Relaxed surfaces of Pt3PdAl2Ga2 (P21)

Miller indices refer to the conventional cell with roughly a = 9.8 Å, b = 4.9 Å, c = 4.9 Å, beta = 89.8°. A slab's termination, or an adsorbate's site, needn't be the most stable one. Unless it was free, the lattice is the bulk crystal's, which may come from another functional.

A (100) slab (4 Al, 4 Ga, 2 Pd and 6 Pt atoms), relaxed in RPBE:
16
Lattice="4.9717 0 0 0 4.9647 0 0 0 22.7459" pbc="T T F"
Pd 1.674 0.572 7.328
Ga 0.768 3.114 7.283
Ga 4.149 0.494 7.979
Pt 3.242 2.987 8.154
Pt 0.787 2.023 9.74
Al 1.756 4.5 9.713
Al 3.279 2.022 10.575
Pt 4.254 4.512 10.598
Pt 1.768 0.453 12.148
Al 0.794 2.943 12.171
Al 4.242 0.465 13.033
Pt 3.273 2.942 13.006
Pt 0.756 1.977 14.592
Ga 1.663 4.47 14.767
Pd 4.16 4.392 15.418
Ga 3.253 1.851 15.462

A (100) slab with H added as an adsorbate (4 Al, 4 Ga, 1 H, 2 Pd and 6 Pt atoms), relaxed in RPBE with the first 10 atoms held:
17
Lattice="0 4.9647 0 -4.9717 0 0 0 0 22.7459" pbc="T T F"
Ga -4.204 3.114 6.033
Pd -3.298 0.572 6.078
Ga -0.823 0.494 6.729
Pt -1.73 2.987 6.904
Pt -4.185 2.023 8.49
Al -3.216 4.5 8.463
Al -1.692 2.022 9.325
Pt -0.718 4.512 9.348
Pt -3.203 0.453 10.898
Al -4.178 2.943 10.921
Al -0.755 0.47 11.815
Pt -1.697 2.954 11.784
Pt -4.205 1.954 13.314
Ga -3.298 4.463 13.495
Ga -1.689 1.919 14.348
Pd -0.783 4.468 14.308
H -1.576 3.353 15.43

A (100) slab with H added as an adsorbate (4 Al, 4 Ga, 1 H, 2 Pd and 6 Pt atoms), relaxed in RPBE with the first 10 atoms held:
17
Lattice="0 4.9647 0 -4.9717 0 0 0 0 22.7459" pbc="T T F"
Ga -4.204 3.114 6.033
Pd -3.298 0.572 6.078
Ga -0.823 0.494 6.729
Pt -1.73 2.987 6.904
Pt -4.185 2.023 8.49
Al -3.216 4.5 8.463
Al -1.692 2.022 9.325
Pt -0.718 4.512 9.348
Pt -3.203 0.453 10.898
Al -4.178 2.943 10.921
Al -0.708 0.467 11.765
Pt -1.692 2.924 11.759
Pt -4.139 1.926 13.419
Ga -3.131 4.493 13.468
Ga -1.662 1.778 14.21
Pd -0.655 4.348 14.154
H -4.369 3.005 14.717

A (100) slab with CO added as an adsorbate (4 Al, 1 C, 4 Ga, 1 O, 2 Pd and 6 Pt atoms), relaxed in RPBE with the first 10 atoms held:
18
Lattice="0 4.9647 0 -4.9717 0 0 0 0 22.7459" pbc="T T F"
Ga -4.204 3.114 6.033
Pd -3.298 0.572 6.078
Ga -0.823 0.494 6.729
Pt -1.73 2.987 6.904
Pt -4.185 2.023 8.49
Al -3.216 4.5 8.463
Al -1.692 2.022 9.325
Pt -0.718 4.512 9.348
Pt -3.203 0.453 10.898
Al -4.178 2.943 10.921
Al -0.749 0.424 11.805
Pt -1.697 2.969 11.807
Pt -4.263 1.922 13.311
Ga -3.393 4.418 13.52
Ga -1.779 1.78 14.17
Pd -0.901 4.272 14.423
C -0.927 4.183 16.396
O -0.941 4.223 17.548

A (100) slab with CO added as an adsorbate (4 Al, 1 C, 4 Ga, 1 O, 2 Pd and 6 Pt atoms), relaxed in RPBE with the first 10 atoms held:
18
Lattice="0 4.9647 0 -4.9717 0 0 0 0 22.7459" pbc="T T F"
Ga -4.204 3.114 6.033
Pd -3.298 0.572 6.078
Ga -0.823 0.494 6.729
Pt -1.73 2.987 6.904
Pt -4.185 2.023 8.49
Al -3.216 4.5 8.463
Al -1.692 2.022 9.325
Pt -0.718 4.512 9.348
Pt -3.203 0.453 10.898
Al -4.178 2.943 10.921
Al -0.699 0.565 11.755
Pt -1.642 3.021 11.796
Ga -3.167 0.038 13.505
Ga -4.895 2.528 13.882
Pd -0.676 0.065 14.199
Pt -2.41 2.591 14.454
C -2.542 2.439 16.333
O -2.646 2.374 17.484
